Relaxed structures: Fm-3m Ni(110) on I4/mcm Fe2B(101)

2 cells of Ni(110) on 1 of Fe2B(101), with [1-12] along [1-1-1]; the film is strained by +3.6% and −4.8% in the plane and +0.7% along its normal. The learned potential PET-MAD placed the film on the substrate, for up to three pairs of terminations. DFT then relaxed up to 6 Å on each side of the interface, with the rest of the substrate held and the rest of the film rigid, and the same atoms of each slab alone.

The interface (B7Fe14Ni20), relaxed in r2SCAN+rVV10:
41
Lattice="4.168 0 0 1.0711 4.028 0 0 0 35.84" pbc="T T F"
Fe 1.745 3.475 6.532
B 1.723 1.325 6.802
Fe 3.807 1.857 7.071
Fe 3.807 3.998 8.156
B 0.652 0.501 8.426
Fe 1.701 2.379 8.696
Fe 3.771 1.828 9.781
B 4.82 3.706 10.051
Fe 1.665 0.209 10.32
Fe 1.665 2.35 11.405
B 3.749 2.882 11.675
Fe 3.738 0.723 11.94
Fe 1.64 0.207 13.041
B 2.72 2.094 13.259
Fe 4.791 2.596 13.587
Fe 3.662 0.718 14.633
B 1.568 1.221 14.973
Fe 2.692 3.08 15.206
B 0.609 0.438 16.396
Fe 4.781 2.617 16.382
Fe 2.65 0.952 16.828
Ni 2.806 3.097 17.954
Ni 0.382 1.114 18.235
Ni 4.957 3.135 19.344
Ni 2.441 1.112 19.371
Ni 0.333 1.122 20.626
Ni 2.897 3.14 20.573
Ni 2.402 1.132 21.857
Ni 5.001 3.148 21.856
Ni 0.314 1.133 23.091
Ni 2.924 3.149 23.078
Ni 2.394 1.133 24.332
Ni 0.845 3.147 24.332
Ni 0.31 1.133 25.566
Ni 2.929 3.147 25.566
Ni 2.394 1.133 26.801
Ni 0.845 3.147 26.801
Ni 0.31 1.133 28.035
Ni 2.929 3.147 28.035
Ni 2.394 1.133 29.269
Ni 0.845 3.147 29.269

The strained slab of Fm-3m Ni(110) alone (Ni20), relaxed in r2SCAN+rVV10:
20
Lattice="4.168 0 0 1.0711 4.028 0 0 0 25.6" pbc="T T F"
Ni 0.327 1.135 7.281
Ni 2.946 3.149 7.281
Ni 2.416 1.139 8.431
Ni 0.868 3.153 8.431
Ni 0.326 1.135 9.694
Ni 2.946 3.149 9.694
Ni 2.408 1.133 10.948
Ni 0.859 3.147 10.948
Ni 0.33 1.138 12.179
Ni 2.95 3.152 12.179
Ni 2.413 1.137 13.417
Ni 0.865 3.151 13.417
Ni 0.329 1.137 14.652
Ni 2.949 3.151 14.652
Ni 2.413 1.137 15.886
Ni 0.865 3.151 15.886
Ni 0.329 1.137 17.12
Ni 2.949 3.151 17.12
Ni 2.413 1.137 18.355
Ni 0.865 3.151 18.355
